Relaxed structures from a DFT study of the etch step (*N)SiF3 + HF(g) + H2O(g) → *NH + H2O(g) + SiF4(g) (HF breaking the last Si-N back bond, with H2O as the proton's relay; once the site has reacted with 2 HF; the site also has a dative bond to *NH2) on amorphous Si3N4 with 4.3 NH2 and 4.3 NH per nm²

They can include metastable forms, forms that only their symmetry keeps from distorting, and reference structures, such as a clean host or a free molecule. Many lattices were held, and may come from another functional. Learned potentials proposed many of the starting structures, and made any amorphous part.

A slab (4 F, 31 H, 45 N, 1 O and 31 Si atoms), relaxed in r2SCAN+rVV10 with the first 39 atoms held:
112
Lattice="10.7284 0 0 0.5929 10.8538 0 0 0 27.5" pbc="T T F"
H 2.188 4.547 6
H 5.754 2.33 6.18
H 10.494 4.261 6.169
H 3.997 7.335 6.398
H 6.981 8.052 6.417
H 3.483 2.948 6.589
H 6.258 10.457 6.727
H 5.228 4.859 6.786
Si 1.007 4.577 6.898
H 1.956 8.568 7.009
H 10.335 1.802 7.178
N 3.734 6.919 7.282
Si 5.192 1.868 7.478
N 3.711 2.662 7.536
N 8.811 6.255 7.483
H 2.967 10.382 7.474
N 5.474 0.144 7.553
H 8.732 0.884 7.605
H 11.187 8.916 7.608
N 0.959 6.191 7.706
Si 7.428 7.49 7.714
N 8.138 0.096 7.828
Si 4.791 5.75 7.882
Si 2.231 7.385 7.867
N 10.335 8.554 8.019
N 1.193 3.546 8.275
Si 10.277 6.88 8.401
N 3.258 10.443 8.433
Si 10.619 2.415 8.501
N 6.178 6.616 8.522
Si 6.697 0.455 8.707
N 6.376 2.136 8.839
Si 2.889 3.427 8.774
Si 9.291 9.658 8.783
Si 8.696 4.95 8.914
N 7.897 8.588 8.904
N 9.094 3.269 8.985
N 3.942 4.813 9.137
N 2.371 7.853 9.543
Si 2.251 0.798 9.623
N 0.527 1.125 9.558
Si 3.48 9.259 9.631
N 9.815 5.962 9.777
Si 7.49 3.024 9.85
N 7.281 4.737 9.903
N 4.977 8.632 10.002
Si 6.64 8.915 10.04
N 3.001 2.299 10.064
Si 6.439 6.201 10.215
N 7.108 10.526 10.344
N 9.646 10.492 10.319
Si 3.94 5.098 10.817
N 3.393 10.558 10.815
Si 10.526 0.228 10.891
H 0.367 3.678 11.075
Si 1.956 7.108 11.078
N 7.045 7.591 11.097
N 2.316 5.421 11.157
N 5.041 6.273 11.249
Si 10.064 5.714 11.44
N 7.72 2.411 11.469
Si 8.425 10.307 11.518
Si 4.711 7.93 11.614
N 0.961 9.657 11.641
Si 3.635 2.467 11.68
N 4.638 3.801 11.651
N 10.34 4.021 11.663
N 0.387 7.038 11.751
H 1.995 5.076 12.06
N 3.045 7.985 12.134
N 4.735 1.237 12.17
N 10.486 1.339 12.25
Si 4.375 10.681 12.242
Si 9.358 2.729 12.283
Si 10.633 8.535 12.446
N 8.963 8.839 12.384
N 8.782 6.027 12.533
Si 7.926 7.487 12.547
Si 6.417 1.704 12.559
H 4.917 4.162 12.556
N 5.264 9.266 12.586
N 7.381 0.343 12.91
N 2.356 2.583 12.854
Si 2.134 9.291 12.868
H 8.41 5.248 13.062
Si 1.241 1.303 13.202
N 2.931 10.753 13.352
H 5.778 9.115 13.451
H 7.928 10.641 13.753
N 9.066 3.191 13.912
N 0.858 8.742 13.895
N 6.256 2.645 14.019
N 7.002 7.59 14.007
F 3.495 4.506 14.103
H 5.354 3.051 14.238
H 8.106 3.262 14.237
H 9.63 3.974 14.225
H 6.306 6.872 14.18
Si 2.325 3.382 14.4
H 0.959 8.037 14.613
F 1.201 4.49 14.712
N 0.925 1.962 14.805
H 6.563 2.134 14.84
H 7.556 7.701 14.849
H 10.692 2.31 14.886
H 3.82 10.758 14.958
H 1.118 1.359 15.614
F 3.165 2.773 15.649
O 4.269 10.842 15.838
H 3.905 0.927 15.883
H 2.386 0.011 16.662
F 1.485 0.174 17

A slab (4 F, 31 H, 45 N, 1 O and 31 Si atoms), relaxed in r2SCAN+rVV10 with the first 39 atoms held:
112
Lattice="10.7284 0 0 0.5929 10.8538 0 0 0 27.5" pbc="T T F"
H 2.188 4.547 6
H 5.754 2.33 6.18
H 10.494 4.261 6.169
H 3.997 7.335 6.398
H 6.981 8.052 6.417
H 3.483 2.948 6.589
H 6.258 10.457 6.727
H 5.228 4.859 6.786
Si 1.007 4.577 6.898
H 1.956 8.568 7.009
H 10.335 1.802 7.178
N 3.734 6.919 7.282
Si 5.192 1.868 7.478
N 3.711 2.662 7.536
N 8.811 6.255 7.483
H 2.967 10.382 7.474
N 5.474 0.144 7.553
H 8.732 0.884 7.605
H 11.187 8.916 7.608
N 0.959 6.191 7.706
Si 7.428 7.49 7.714
N 8.138 0.096 7.828
Si 4.791 5.75 7.882
Si 2.231 7.385 7.867
N 10.335 8.554 8.019
N 1.193 3.546 8.275
Si 10.277 6.88 8.401
N 3.258 10.443 8.433
Si 10.619 2.415 8.501
N 6.178 6.616 8.522
Si 6.697 0.455 8.707
N 6.376 2.136 8.839
Si 2.889 3.427 8.774
Si 9.291 9.658 8.783
Si 8.696 4.95 8.914
N 7.897 8.588 8.904
N 9.094 3.269 8.985
N 3.942 4.813 9.137
N 2.371 7.853 9.543
Si 2.25 0.796 9.622
N 0.525 1.121 9.559
Si 3.483 9.258 9.63
Si 7.494 3.025 9.845
N 9.814 5.96 9.781
N 7.279 4.735 9.899
N 4.978 8.628 10.003
Si 6.642 8.913 10.042
N 2.999 2.291 10.059
Si 6.44 6.198 10.216
N 7.104 10.526 10.345
N 9.643 10.49 10.322
Si 3.934 5.104 10.816
N 3.401 10.559 10.815
Si 10.526 0.221 10.89
Si 1.95 7.111 11.076
N 7.053 7.587 11.095
H 0.399 3.68 11.176
N 2.308 5.424 11.153
N 5.043 6.272 11.251
Si 10.056 5.716 11.447
N 7.742 2.41 11.459
Si 8.419 10.312 11.521
N 4.619 3.796 11.614
Si 4.71 7.926 11.615
N 0.963 9.652 11.639
Si 3.634 2.463 11.675
N 10.33 4.027 11.703
N 11.111 7.04 11.755
H 2.015 5.101 12.073
N 3.044 7.98 12.135
N 4.733 1.243 12.215
Si 4.383 10.677 12.243
N 10.492 1.328 12.256
Si 9.359 2.711 12.279
Si 10.626 8.539 12.448
N 8.956 8.846 12.392
H 5.03 4.072 12.499
N 8.766 6.022 12.532
Si 6.423 1.734 12.553
Si 7.922 7.487 12.552
N 5.27 9.261 12.582
N 2.341 2.582 12.841
N 7.383 0.364 12.905
Si 2.136 9.284 12.866
Si 1.252 1.286 13.202
H 8.507 5.28 13.171
H 5.78 9.11 13.449
N 2.942 10.741 13.352
H 7.905 10.672 13.753
N 6.193 2.775 13.887
N 9.021 3.197 13.902
N 0.856 8.749 13.896
F 3.389 4.599 14.049
N 7.004 7.597 14.015
H 6.854 3.492 14.14
H 6.312 6.88 14.207
H 9.726 3.782 14.335
H 5.307 2.858 14.361
Si 2.337 3.389 14.376
H 8.56 2.587 14.563
H 0.953 8.043 14.614
N 0.989 1.889 14.836
F 1.145 4.402 14.774
H 7.549 7.754 14.854
H 3.877 10.721 14.925
H 10.777 2.227 15.013
H 1.246 1.266 15.613
F 3.267 2.781 15.557
H 4.082 0.823 15.836
O 4.361 10.764 15.79
H 3.107 10.82 16.654
F 1.62 0.134 17.011

A slab (29 H, 45 N and 30 Si atoms), relaxed in r2SCAN+rVV10 with the first 39 atoms held:
104
Lattice="10.7284 0 0 0.5929 10.8538 0 0 0 27.5" pbc="T T F"
H 2.188 4.547 6
H 5.754 2.33 6.18
H 10.494 4.261 6.169
H 3.997 7.335 6.398
H 6.981 8.052 6.417
H 3.483 2.948 6.589
H 6.258 10.457 6.727
H 5.228 4.859 6.786
Si 1.007 4.577 6.898
H 1.956 8.568 7.009
H 10.335 1.802 7.178
N 3.734 6.919 7.282
Si 5.192 1.868 7.478
N 3.711 2.662 7.536
N 8.811 6.255 7.483
H 2.967 10.382 7.474
N 5.474 0.144 7.553
H 8.732 0.884 7.605
H 11.187 8.916 7.608
N 0.959 6.191 7.706
Si 7.428 7.49 7.714
N 8.138 0.096 7.828
Si 4.791 5.75 7.882
Si 2.231 7.385 7.867
N 10.335 8.554 8.019
N 1.193 3.546 8.275
Si 10.277 6.88 8.401
N 3.258 10.443 8.433
Si 10.619 2.415 8.501
N 6.178 6.616 8.522
Si 6.697 0.455 8.707
N 6.376 2.136 8.839
Si 2.889 3.427 8.774
Si 9.291 9.658 8.783
Si 8.696 4.95 8.914
N 7.897 8.588 8.904
N 9.094 3.269 8.985
N 3.942 4.813 9.137
N 2.371 7.853 9.543
Si 2.251 0.797 9.631
N 0.522 1.136 9.582
Si 3.486 9.264 9.629
Si 7.495 3.02 9.849
N 9.824 5.955 9.778
N 7.284 4.737 9.911
N 3.02 2.29 10.044
N 4.976 8.615 9.995
Si 6.638 8.912 10.041
Si 6.434 6.199 10.209
N 7.101 10.525 10.342
N 9.645 10.48 10.327
Si 3.923 5.104 10.822
N 3.41 10.553 10.813
Si 10.52 0.229 10.917
H 0.206 3.668 10.908
N 2.295 5.441 11.147
Si 1.936 7.129 11.075
N 7.06 7.579 11.086
N 5.045 6.267 11.254
Si 10.055 5.704 11.443
N 7.728 2.414 11.464
Si 8.415 10.308 11.521
N 10.32 4.002 11.648
Si 4.699 7.926 11.609
N 0.969 9.641 11.636
Si 3.591 2.432 11.695
N 4.511 3.813 11.702
N 11.1 7.03 11.782
H 2.016 5.16 12.084
N 3.037 7.971 12.147
N 4.714 1.245 12.233
N 10.445 1.29 12.304
Si 9.361 2.681 12.307
Si 4.364 10.674 12.271
N 8.962 8.839 12.404
H 1.629 3.297 12.519
H 5.037 4.021 12.546
Si 7.928 7.489 12.537
Si 10.633 8.544 12.453
Si 6.413 1.727 12.559
N 8.779 6.005 12.56
N 5.277 9.254 12.569
N 2.236 2.518 12.78
H 8.155 5.227 12.753
N 7.35 0.34 12.9
Si 2.146 9.301 12.874
Si 1.221 1.249 13.325
H 5.781 9.102 13.438
N 2.954 10.732 13.359
H 7.928 10.673 13.764
N 6.196 2.838 13.851
N 0.855 8.759 13.908
N 9.04 3.122 13.95
N 6.984 7.568 13.997
H 9.191 4.115 14.104
H 6.275 6.849 14.107
H 7.069 3.064 14.326
H 5.435 2.636 14.486
H 9.698 2.636 14.565
H 0.962 8.036 14.607
H 7.558 7.559 14.834
N 0.61 1.495 14.925
H 10.747 0.722 15.219
H 1.34 1.602 15.62

A slab (29 H, 45 N and 30 Si atoms), relaxed in r2SCAN+rVV10 with the first 39 atoms held:
104
Lattice="10.7284 0 0 0.5929 10.8538 0 0 0 27.5" pbc="T T F"
H 2.188 4.547 6
H 5.754 2.33 6.18
H 10.494 4.261 6.169
H 3.997 7.335 6.398
H 6.981 8.052 6.417
H 3.483 2.948 6.589
H 6.258 10.457 6.727
H 5.228 4.859 6.786
Si 1.007 4.577 6.898
H 1.956 8.568 7.009
H 10.335 1.802 7.178
N 3.734 6.919 7.282
Si 5.192 1.868 7.478
N 3.711 2.662 7.536
N 8.811 6.255 7.483
H 2.967 10.382 7.474
N 5.474 0.144 7.553
H 8.732 0.884 7.605
H 11.187 8.916 7.608
N 0.959 6.191 7.706
Si 7.428 7.49 7.714
N 8.138 0.096 7.828
Si 4.791 5.75 7.882
Si 2.231 7.385 7.867
N 10.335 8.554 8.019
N 1.193 3.546 8.275
Si 10.277 6.88 8.401
N 3.258 10.443 8.433
Si 10.619 2.415 8.501
N 6.178 6.616 8.522
Si 6.697 0.455 8.707
N 6.376 2.136 8.839
Si 2.889 3.427 8.774
Si 9.291 9.658 8.783
Si 8.696 4.95 8.914
N 7.897 8.588 8.904
N 9.094 3.269 8.985
N 3.942 4.813 9.137
N 2.371 7.853 9.543
Si 2.249 0.795 9.627
N 0.524 1.132 9.573
Si 3.488 9.263 9.629
Si 7.491 3.022 9.842
N 9.817 5.955 9.784
N 7.278 4.733 9.9
N 3.022 2.284 10.036
N 4.979 8.618 10.003
Si 6.643 8.909 10.046
Si 6.439 6.197 10.215
N 7.101 10.526 10.344
N 9.643 10.489 10.325
Si 3.924 5.111 10.817
N 3.405 10.552 10.814
Si 10.521 0.235 10.911
H 0.273 3.67 11.022
Si 1.938 7.136 11.075
N 7.069 7.576 11.088
N 2.298 5.447 11.155
N 5.044 6.27 11.257
N 7.719 2.403 11.454
Si 10.051 5.716 11.452
Si 8.416 10.321 11.521
Si 4.697 7.928 11.615
N 0.962 9.65 11.639
Si 3.596 2.431 11.679
N 4.52 3.809 11.673
N 10.328 4.016 11.704
N 11.102 7.044 11.762
H 2.029 5.179 12.099
N 4.711 1.24 12.228
N 3.034 7.979 12.151
N 10.45 1.311 12.282
Si 9.34 2.69 12.286
Si 4.354 10.673 12.274
Si 10.621 8.548 12.447
N 8.948 8.853 12.401
Si 6.399 1.729 12.539
H 5.043 4.017 12.517
Si 7.927 7.484 12.548
H 1.678 3.332 12.562
N 8.776 6.021 12.554
N 5.276 9.257 12.576
N 2.258 2.521 12.774
N 7.358 0.363 12.911
Si 2.133 9.307 12.879
H 8.549 5.278 13.21
Si 1.216 1.271 13.315
N 2.943 10.742 13.362
H 5.75 9.093 13.46
H 7.833 10.638 13.731
N 6.149 2.833 13.826
N 8.971 3.18 13.91
N 0.843 8.753 13.905
N 7.002 7.58 14.022
H 6.867 3.444 14.185
H 6.341 6.825 14.178
H 8.491 2.454 14.435
H 5.336 2.738 14.414
H 9.849 3.33 14.405
H 0.949 8.02 14.594
H 7.584 7.658 14.848
N 0.62 1.594 14.899
H 10.554 1.018 15.154
H 1.322 1.499 15.623

A slab (29 H, 45 N and 30 Si atoms), relaxed in r2SCAN+rVV10 with the first 39 atoms held:
104
Lattice="10.7284 0 0 0.5929 10.8538 0 0 0 27.5" pbc="T T F"
H 2.188 4.547 6
H 5.754 2.33 6.18
H 10.494 4.26 6.169
H 3.997 7.335 6.398
H 6.981 8.052 6.418
H 3.483 2.948 6.589
H 6.258 10.457 6.727
H 5.228 4.858 6.786
Si 1.007 4.578 6.898
H 1.956 8.568 7.009
H 10.335 1.802 7.178
N 3.734 6.919 7.282
Si 5.192 1.868 7.478
N 3.711 2.662 7.536
N 8.811 6.255 7.483
H 2.967 10.382 7.474
N 5.474 0.144 7.553
H 8.732 0.884 7.606
H 11.187 8.916 7.608
N 0.959 6.191 7.706
Si 7.428 7.49 7.714
N 8.138 0.096 7.828
Si 4.791 5.75 7.882
Si 2.231 7.385 7.867
N 10.335 8.554 8.019
N 1.193 3.546 8.276
Si 10.277 6.88 8.401
N 3.258 10.443 8.433
Si 10.619 2.415 8.501
N 6.178 6.616 8.522
Si 6.696 0.455 8.708
N 6.376 2.136 8.84
Si 2.89 3.427 8.774
Si 9.291 9.658 8.783
Si 8.696 4.95 8.914
N 7.897 8.588 8.904
N 9.094 3.269 8.985
N 3.942 4.813 9.137
N 2.371 7.853 9.543
Si 2.249 0.795 9.627
N 0.523 1.133 9.574
Si 3.488 9.263 9.629
Si 7.491 3.022 9.841
N 9.817 5.954 9.784
N 7.278 4.733 9.899
N 3.021 2.285 10.037
N 4.978 8.618 10.004
Si 6.642 8.909 10.046
Si 6.44 6.198 10.215
N 7.101 10.525 10.344
N 9.644 10.489 10.325
Si 3.924 5.111 10.817
N 3.406 10.553 10.813
Si 10.522 0.233 10.912
H 0.277 3.668 11.028
Si 1.938 7.136 11.075
N 7.07 7.576 11.088
N 2.298 5.446 11.154
N 5.045 6.27 11.257
N 7.72 2.403 11.454
Si 10.051 5.714 11.452
Si 8.416 10.319 11.521
Si 4.696 7.929 11.615
N 0.961 9.648 11.639
Si 3.598 2.43 11.678
N 4.522 3.809 11.672
N 10.328 4.015 11.705
N 11.103 7.041 11.765
H 2.03 5.18 12.099
N 4.713 1.239 12.227
N 3.034 7.979 12.151
N 10.452 1.31 12.284
Si 9.34 2.688 12.287
Si 4.354 10.673 12.274
Si 10.621 8.546 12.449
N 8.948 8.852 12.403
Si 6.401 1.728 12.539
H 5.047 4.018 12.514
Si 7.926 7.482 12.548
H 1.687 3.337 12.573
N 8.773 6.018 12.552
N 5.276 9.257 12.576
N 2.264 2.522 12.778
N 7.361 0.363 12.91
Si 2.133 9.307 12.879
H 8.545 5.276 13.206
Si 1.218 1.274 13.315
N 2.942 10.742 13.361
H 5.747 9.094 13.461
H 7.838 10.639 13.732
N 6.15 2.829 13.828
N 8.97 3.178 13.911
N 0.844 8.754 13.906
N 6.999 7.578 14.02
H 6.866 3.439 14.19
H 6.334 6.826 14.173
H 8.496 2.45 14.437
H 5.331 2.74 14.409
H 9.849 3.333 14.402
H 0.95 8.028 14.602
H 7.578 7.654 14.849
N 0.629 1.608 14.898
H 10.571 1.028 15.17
H 1.339 1.535 15.617

A slab (29 H, 45 N and 30 Si atoms), relaxed in r2SCAN+rVV10 with the first 39 atoms held:
104
Lattice="10.7284 0 0 0.5929 10.8538 0 0 0 27.5" pbc="T T F"
H 2.188 4.547 6
H 5.754 2.33 6.18
H 10.494 4.261 6.169
H 3.997 7.335 6.398
H 6.981 8.052 6.417
H 3.483 2.948 6.589
H 6.258 10.457 6.727
H 5.228 4.859 6.786
Si 1.007 4.577 6.898
H 1.956 8.568 7.009
H 10.335 1.802 7.178
N 3.734 6.919 7.282
Si 5.192 1.868 7.478
N 3.711 2.662 7.536
N 8.811 6.255 7.483
H 2.967 10.382 7.474
N 5.474 0.144 7.553
H 8.732 0.884 7.605
H 11.187 8.916 7.608
N 0.959 6.191 7.706
Si 7.428 7.49 7.714
N 8.138 0.096 7.828
Si 4.791 5.75 7.882
Si 2.231 7.385 7.867
N 10.335 8.554 8.019
N 1.193 3.546 8.275
Si 10.277 6.88 8.401
N 3.258 10.443 8.433
Si 10.619 2.415 8.501
N 6.178 6.616 8.522
Si 6.697 0.455 8.707
N 6.376 2.136 8.839
Si 2.889 3.427 8.774
Si 9.291 9.658 8.783
Si 8.696 4.95 8.914
N 7.897 8.588 8.904
N 9.094 3.269 8.985
N 3.942 4.813 9.137
N 2.371 7.853 9.543
Si 2.249 0.795 9.627
N 0.524 1.133 9.573
Si 3.488 9.263 9.629
Si 7.491 3.022 9.842
N 9.817 5.955 9.784
N 7.278 4.734 9.9
N 3.021 2.285 10.037
N 4.979 8.617 10.003
Si 6.642 8.909 10.045
Si 6.439 6.198 10.215
N 7.1 10.526 10.344
N 9.643 10.49 10.325
Si 3.924 5.111 10.817
N 3.407 10.552 10.813
Si 10.521 0.234 10.911
H 0.277 3.67 11.029
Si 1.938 7.136 11.075
N 7.069 7.577 11.088
N 2.298 5.447 11.155
N 5.044 6.271 11.257
N 7.72 2.404 11.455
Si 10.05 5.715 11.453
Si 8.415 10.321 11.52
Si 4.696 7.929 11.614
N 0.96 9.648 11.638
Si 3.598 2.431 11.679
N 4.522 3.81 11.673
N 10.328 4.016 11.705
N 11.102 7.042 11.765
H 2.029 5.182 12.1
N 4.713 1.24 12.227
N 3.034 7.979 12.151
N 10.452 1.311 12.283
Si 9.341 2.689 12.287
Si 4.354 10.674 12.273
Si 10.62 8.547 12.448
N 8.948 8.854 12.402
Si 6.401 1.731 12.539
H 5.046 4.019 12.516
Si 7.926 7.484 12.548
H 1.69 3.34 12.579
N 8.773 6.02 12.553
N 5.276 9.258 12.575
N 2.265 2.522 12.779
N 7.36 0.365 12.911
Si 2.133 9.308 12.877
H 8.543 5.277 13.206
Si 1.217 1.274 13.314
N 2.94 10.743 13.359
H 5.753 9.092 13.457
H 7.84 10.641 13.732
N 6.154 2.84 13.823
N 8.971 3.177 13.912
N 0.843 8.755 13.905
N 6.999 7.581 14.02
H 6.882 3.439 14.182
H 6.34 6.826 14.178
H 8.504 2.445 14.438
H 5.344 2.751 14.417
H 9.851 3.336 14.4
H 0.951 8.027 14.598
H 7.578 7.667 14.848
N 0.63 1.61 14.898
H 10.58 1.024 15.176
H 1.345 1.546 15.614
